Relaxed structures from a DFT study of one Pd atom on free-standing monolayer 1H-MoS2 with one S vacancy in the upper face

They can include metastable forms and reference structures, such as a clean host or a free molecule. Learned potentials proposed many of the starting structures, and made any amorphous part.

A slab (Mo27PdS53), relaxed in r2SCAN+rVV10:
81
Lattice="14.2758 8.2421 0 -14.2758 8.2421 0 0 0 17" pbc="T T F"
S -0.001 0.022 6.779
S -4.763 2.771 6.824
S -1.6 2.773 6.777
S 1.597 2.773 6.777
S 4.761 2.771 6.824
S -9.512 5.513 6.817
S -6.344 5.517 6.831
S -3.176 5.518 6.827
S -0.001 5.524 6.817
S 3.174 5.518 6.827
S 6.342 5.517 6.831
S 9.51 5.513 6.817
S -11.095 8.273 6.777
S -7.929 8.266 6.827
S -4.76 8.264 6.836
S -1.589 8.266 6.831
S 1.587 8.266 6.831
S 4.758 8.264 6.836
S 7.927 8.266 6.827
S 11.093 8.273 6.777
S -6.347 11.009 6.831
S -3.174 11.008 6.827
S -0.001 11.008 6.824
S 3.171 11.008 6.827
S 6.344 11.009 6.831
S -1.585 13.746 6.776
S 1.583 13.746 6.776
Mo -1.585 0.936 8.306
Mo 1.582 0.936 8.306
Mo -0.001 3.666 8.346
Mo -11.121 6.442 8.346
Mo 11.119 6.442 8.346
Mo -0.001 14.677 8.306
Mo -6.345 3.685 8.386
Mo -3.168 3.678 8.373
Mo 3.166 3.678 8.373
Mo 6.343 3.685 8.386
Mo -7.935 6.434 8.381
Mo -4.758 6.43 8.389
Mo -1.587 6.429 8.381
Mo 1.585 6.429 8.381
Mo 4.756 6.43 8.389
Mo 7.933 6.434 8.381
Mo -9.527 9.179 8.373
Mo -6.348 9.18 8.39
Mo -3.172 9.182 8.389
Mo -0.001 9.181 8.386
Mo 3.17 9.182 8.389
Mo 6.346 9.18 8.39
Mo 9.525 9.179 8.373
Mo -4.756 11.929 8.381
Mo -1.584 11.936 8.373
Mo 1.582 11.936 8.373
Mo 4.754 11.929 8.381
S -1.551 2.712 9.898
S 1.549 2.712 9.898
S -4.751 2.764 9.934
S 4.749 2.764 9.934
S -9.541 5.53 9.922
S -6.351 5.517 9.942
S -3.166 5.504 9.939
S -0.001 5.491 9.922
S 3.164 5.504 9.939
S 6.348 5.517 9.942
S 9.538 5.53 9.922
S -11.173 8.262 9.898
S -7.947 8.264 9.939
S -4.76 8.264 9.946
S -1.585 8.26 9.942
S 1.583 8.26 9.942
S 4.757 8.264 9.946
S 7.945 8.264 9.939
S 11.17 8.262 9.898
S -6.343 11.015 9.942
S -3.166 11.024 9.939
S -0.001 11.022 9.934
S 3.164 11.024 9.939
S 6.341 11.015 9.942
S -1.555 13.819 9.898
S 1.553 13.819 9.898
Pd -0.001 0.019 10.224

A slab (Mo27PdS53), relaxed in r2SCAN+rVV10:
81
Lattice="14.2758 8.2421 0 -14.2758 8.2421 0 0 0 17" pbc="T T F"
Pd -1.65 0.952 6.223
S -1.588 2.872 7.496
S -14.192 8.193 7.47
S 10.994 8.18 7.496
S 1.62 2.74 7.578
S -4.771 2.753 7.62
S -9.516 5.493 7.637
S -3.182 5.519 7.637
S 0.015 5.527 7.625
S 7.904 8.237 7.637
S -11.092 8.264 7.589
S -4.78 13.707 7.625
S -1.563 13.711 7.578
S 1.572 13.715 7.589
S -6.348 5.502 7.652
S 3.18 5.497 7.654
S 6.338 5.49 7.659
S -7.93 8.246 7.655
S -4.762 8.248 7.667
S -1.586 8.25 7.659
S 1.591 8.249 7.663
S 4.752 8.241 7.667
S -9.507 10.991 7.651
S -6.349 10.981 7.663
S -3.171 10.981 7.654
S 0.003 10.979 7.651
S 3.169 10.985 7.656
S 6.336 10.987 7.653
Mo -1.543 0.89 8.989
Mo 1.543 0.89 9.088
Mo 0.019 3.647 9.126
Mo -3.149 14.643 9.126
Mo 0 14.702 9.088
Mo 3.169 3.647 9.191
Mo -6.344 3.662 9.196
Mo -3.169 3.658 9.158
Mo -11.135 6.428 9.153
Mo -7.941 6.413 9.205
Mo -4.759 6.41 9.213
Mo -1.583 6.406 9.197
Mo 1.589 6.408 9.207
Mo 4.757 6.406 9.22
Mo 7.936 6.41 9.197
Mo -9.533 9.158 9.197
Mo -6.351 9.156 9.223
Mo -3.17 9.16 9.22
Mo 0.002 9.159 9.217
Mo 3.17 9.163 9.223
Mo 6.345 9.157 9.213
Mo 9.523 9.156 9.158
Mo -7.932 11.902 9.217
Mo -4.756 11.903 9.207
Mo -1.575 11.915 9.191
Mo 1.577 11.918 9.197
Mo 4.75 11.912 9.206
S -1.531 2.632 10.619
S 11.23 8.251 10.619
S -4.735 2.733 10.728
S 1.531 2.667 10.694
S 0.001 5.448 10.732
S -9.557 5.517 10.741
S -3.16 5.463 10.748
S 9.557 5.516 10.732
S -11.206 8.244 10.702
S 7.964 8.246 10.748
S -1.545 13.824 10.694
S 1.533 13.824 10.702
S 4.742 2.738 10.763
S -6.351 5.489 10.761
S 3.163 5.471 10.765
S 6.356 5.497 10.769
S -7.957 8.239 10.767
S -4.758 8.238 10.777
S -1.583 8.23 10.769
S 1.584 8.236 10.774
S 4.762 8.243 10.777
S -6.341 10.993 10.774
S -3.158 11.008 10.764
S -0.001 11.007 10.763
S 3.162 11.012 10.767
S 6.346 10.997 10.761

A slab (Mo27PdS53), relaxed in r2SCAN+rVV10:
81
Lattice="14.2758 8.2421 0 -14.2758 8.2421 0 0 0 17" pbc="T T F"
Pd -0.007 14.582 6.224
S -0.008 0.101 7.47
S -1.702 13.677 7.497
S 1.687 13.677 7.497
S -4.773 2.76 7.65
S -1.619 2.75 7.588
S 1.604 2.75 7.588
S -9.489 5.495 7.625
S -0.008 5.501 7.637
S 9.474 5.495 7.625
S -11.1 8.279 7.578
S 11.085 8.279 7.578
S -3.197 10.973 7.637
S -0.008 10.981 7.62
S 3.182 10.973 7.637
S 4.758 2.76 7.65
S -6.344 5.5 7.662
S -3.185 5.498 7.655
S 3.169 5.498 7.655
S 6.328 5.5 7.662
S -4.77 8.241 7.667
S -1.599 8.24 7.652
S 1.584 8.24 7.652
S 4.754 8.241 7.666
S -7.933 8.252 7.654
S 7.917 8.252 7.653
S -6.36 10.99 7.658
S 6.344 10.99 7.658
Mo -0.008 14.707 8.99
Mo -1.551 0.895 9.088
Mo 1.536 0.895 9.088
Mo -11.115 6.44 9.126
Mo 11.099 6.44 9.126
Mo -0.008 3.631 9.153
Mo -6.35 3.668 9.216
Mo -3.173 3.653 9.197
Mo 3.157 3.653 9.197
Mo 6.335 3.668 9.217
Mo -7.938 6.419 9.207
Mo -4.762 6.41 9.223
Mo -1.592 6.404 9.205
Mo 1.576 6.404 9.205
Mo 4.747 6.41 9.223
Mo 7.923 6.419 9.207
Mo -9.54 9.167 9.191
Mo -6.356 9.163 9.22
Mo -3.18 9.163 9.213
Mo -0.008 9.163 9.196
Mo 3.165 9.162 9.213
Mo 6.341 9.163 9.219
Mo 9.524 9.167 9.191
Mo -4.764 11.914 9.197
Mo -1.592 11.916 9.158
Mo 1.576 11.915 9.158
Mo 4.749 11.914 9.197
S -1.523 13.846 10.62
S 1.507 13.847 10.62
S -1.545 2.662 10.702
S 1.529 2.662 10.702
S -9.564 5.522 10.732
S -0.008 5.453 10.74
S 9.548 5.523 10.731
S -11.207 8.239 10.694
S 11.192 8.239 10.693
S -3.16 11.02 10.748
S -0.008 11.021 10.729
S 3.145 11.02 10.748
S -4.751 2.742 10.762
S 4.736 2.742 10.762
S -6.358 5.5 10.774
S -3.165 5.478 10.767
S 3.15 5.479 10.767
S 6.343 5.5 10.774
S -7.963 8.25 10.764
S -4.764 8.249 10.776
S -1.586 8.244 10.761
S 1.571 8.244 10.761
S 4.748 8.249 10.776
S 7.948 8.25 10.764
S -6.344 11.002 10.769
S 6.329 11.002 10.768

A slab (Mo27PdS53), relaxed in r2SCAN+rVV10:
81
Lattice="14.2758 8.2421 0 -14.2758 8.2421 0 0 0 17" pbc="T T F"
Pd 11.115 6.419 6.251
S 0.027 0.017 7.49
S 11.139 8.383 7.489
S -1.448 13.7 7.489
S 1.623 2.748 7.573
S -4.752 2.783 7.615
S -1.573 2.772 7.561
S 4.776 2.759 7.63
S -9.491 5.506 7.619
S -6.328 5.513 7.638
S -3.158 5.51 7.63
S 0.021 5.514 7.619
S 3.188 5.502 7.635
S 6.338 5.503 7.628
S 9.441 5.453 7.55
S -4.745 8.25 7.641
S -1.567 8.249 7.633
S 1.609 8.25 7.638
S -11.086 8.276 7.573
S -7.918 8.255 7.635
S 4.77 8.253 7.641
S 7.94 8.262 7.611
S -6.343 10.982 7.628
S -3.152 10.99 7.611
S 0.033 10.98 7.615
S 3.191 10.997 7.63
S 6.359 11.006 7.633
S 1.613 13.739 7.561
Mo -1.512 0.913 9.053
Mo 1.551 0.897 9.077
Mo 0.021 3.645 9.135
Mo -11.11 6.441 9.136
Mo 11.16 6.445 9.055
Mo 9.547 9.181 9.144
Mo -1.553 11.923 9.144
Mo 0.033 14.721 9.053
Mo -6.327 3.679 9.188
Mo -3.145 3.662 9.166
Mo 3.18 3.657 9.178
Mo 6.359 3.673 9.188
Mo -7.922 6.426 9.19
Mo -4.739 6.418 9.196
Mo -1.567 6.413 9.185
Mo 1.603 6.414 9.19
Mo 4.769 6.417 9.196
Mo 7.941 6.428 9.161
Mo -9.52 9.171 9.178
Mo -6.335 9.167 9.196
Mo -3.151 9.172 9.185
Mo 0.02 9.168 9.188
Mo 3.188 9.174 9.196
Mo 6.366 9.172 9.185
Mo -4.74 11.908 9.161
Mo 1.597 11.933 9.166
Mo 4.769 11.923 9.185
S 11.219 8.232 10.623
S -1.538 13.845 10.623
S -4.725 2.745 10.726
S -1.519 2.67 10.679
S 1.551 2.671 10.688
S 4.764 2.752 10.741
S -9.536 5.526 10.723
S -6.333 5.507 10.749
S -3.143 5.482 10.741
S 0.016 5.465 10.723
S 3.179 5.484 10.747
S 6.375 5.511 10.741
S 9.596 5.542 10.654
S -1.568 8.25 10.743
S 1.601 8.249 10.749
S -11.188 8.253 10.688
S -7.938 8.255 10.747
S -4.737 8.257 10.749
S 4.78 8.256 10.749
S 7.979 8.256 10.721
S -6.318 11.01 10.741
S -3.138 11.027 10.721
S 0.013 11.023 10.726
S 3.175 11.024 10.741
S 6.359 11.005 10.743
S 1.551 13.837 10.679

A slab (Mo27PdS53), relaxed in r2SCAN+rVV10:
81
Lattice="14.2758 8.2421 0 -14.2758 8.2421 0 0 0 17" pbc="T T F"
Pd -0.001 3.645 6.251
S -1.689 2.645 7.489
S 1.687 2.645 7.489
S -0.001 16.452 7.49
S -6.351 5.473 7.633
S -3.185 5.476 7.61
S 3.182 5.476 7.61
S 6.349 5.473 7.633
S -0.001 5.58 7.55
S -11.091 8.216 7.561
S -7.928 8.221 7.63
S -4.761 8.225 7.641
S -1.596 8.243 7.628
S 1.594 8.243 7.628
S 4.759 8.225 7.641
S 7.926 8.221 7.63
S 11.089 8.216 7.561
S -9.492 10.964 7.615
S -6.34 10.965 7.638
S -3.17 10.971 7.635
S -0.001 10.968 7.63
S 3.168 10.971 7.635
S 6.338 10.965 7.638
S 9.49 10.964 7.615
S -4.764 13.708 7.619
S -1.569 13.704 7.573
S 1.566 13.704 7.573
S 4.762 13.708 7.619
Mo -3.176 3.624 9.143
Mo -0.001 3.596 9.055
Mo 3.174 3.624 9.143
Mo -12.732 9.094 9.053
Mo 12.73 9.094 9.053
Mo -3.146 14.642 9.136
Mo 3.143 14.642 9.136
Mo -0.001 14.691 9.077
Mo -7.941 6.391 9.185
Mo -4.76 6.384 9.185
Mo -1.596 6.392 9.161
Mo 1.594 6.392 9.161
Mo 4.758 6.384 9.185
Mo 7.938 6.391 9.185
Mo -9.535 9.133 9.166
Mo -6.351 9.136 9.196
Mo -3.172 9.144 9.196
Mo -0.001 9.14 9.188
Mo 3.17 9.144 9.196
Mo 6.348 9.136 9.196
Mo 9.533 9.133 9.166
Mo -7.929 11.881 9.188
Mo -4.753 11.888 9.19
Mo -1.576 11.9 9.178
Mo 1.574 11.9 9.178
Mo 4.75 11.888 9.19
Mo 7.927 11.881 9.188
S -1.519 2.651 10.623
S 1.517 2.651 10.623
S -3.16 5.445 10.721
S -0.001 5.401 10.654
S 3.158 5.445 10.721
S -6.35 5.473 10.743
S 6.348 5.473 10.743
S -11.207 8.222 10.679
S -7.959 8.222 10.741
S -4.759 8.215 10.749
S -1.585 8.207 10.741
S 1.582 8.207 10.741
S 4.757 8.215 10.749
S 7.957 8.222 10.741
S 11.205 8.222 10.679
S -9.539 10.96 10.726
S -6.343 10.972 10.749
S -3.16 10.988 10.747
S -0.001 10.982 10.741
S 3.158 10.988 10.747
S 6.341 10.972 10.749
S 9.537 10.96 10.726
S -4.724 13.736 10.723
S 4.722 13.736 10.723
S -1.537 13.804 10.688
S 1.535 13.804 10.688

A slab (Mo27PdS53), relaxed in r2SCAN+rVV10:
81
Lattice="14.2758 8.2421 0 -14.2758 8.2421 0 0 0 17" pbc="T T F"
S -13.672 7.893 6.487
S -10.854 8.181 7.007
S 1.763 13.549 7.007
S 1.555 2.76 7.101
S -1.614 13.756 7.102
S -1.626 2.958 7.222
S -9.352 5.399 7.155
S 3.146 5.474 7.237
S -7.833 8.207 7.216
S 10.901 8.17 7.222
S 3.251 10.92 7.216
S -9.513 10.968 7.194
S -3.168 11.022 7.237
S 0.02 10.996 7.194
S -6.248 5.438 7.295
S 6.283 5.439 7.261
S 9.453 5.468 7.267
S -0.01 5.563 7.267
S -3.161 5.691 7.252
S 7.765 8.132 7.252
S 4.725 8.194 7.282
S -4.735 8.294 7.282
S -1.569 8.322 7.261
S 1.586 8.251 7.25
S 6.442 10.933 7.295
S -6.353 10.984 7.25
S -4.592 2.65 7.471
Pd -1.048 0.604 7.731
Mo -12.591 8.945 8.375
Mo 0.233 14.672 8.375
Mo -11 6.35 8.594
Mo 3.133 3.583 8.726
Mo -9.473 9.113 8.714
Mo 1.646 11.888 8.714
Mo -1.537 11.978 8.726
Mo 0 3.682 8.77
Mo 4.709 6.349 8.826
Mo 7.831 6.338 8.845
Mo -7.871 6.379 8.781
Mo 1.585 6.42 8.806
Mo 11.086 6.4 8.771
Mo -1.574 6.532 8.845
Mo 3.163 9.141 8.816
Mo -6.336 9.174 8.816
Mo -3.144 9.23 8.826
Mo 0.021 9.216 8.801
Mo -7.971 11.857 8.801
Mo -4.768 11.9 8.807
Mo 4.815 11.867 8.781
Mo -6.293 3.632 8.887
Mo -3.102 4.044 8.922
Mo -4.74 6.49 8.864
Mo 9.221 8.905 8.922
Mo 6.285 9.101 8.864
Mo -2.78 1.604 9.003
S 1.508 2.459 10.138
S -11.186 8.159 10.127
S 1.616 13.849 10.127
S -1.376 13.947 10.138
S 3.117 5.386 10.344
S -9.517 5.494 10.279
S 0.028 5.511 10.347
S -7.945 8.219 10.333
S -9.586 10.906 10.31
S 3.185 11.012 10.333
S -3.106 11.091 10.344
S 0.037 11.089 10.311
S -4.76 13.703 10.348
S -4.676 2.699 10.43
S 6.261 5.397 10.393
S -6.333 5.498 10.399
S 4.678 8.186 10.397
S -4.751 8.338 10.397
S 1.575 8.258 10.37
S -1.544 8.362 10.393
S -6.365 10.99 10.37
S 6.348 10.976 10.399
S -1.554 2.973 10.491
S -3.152 5.751 10.513
S 7.718 8.095 10.513
S 10.923 8.101 10.492
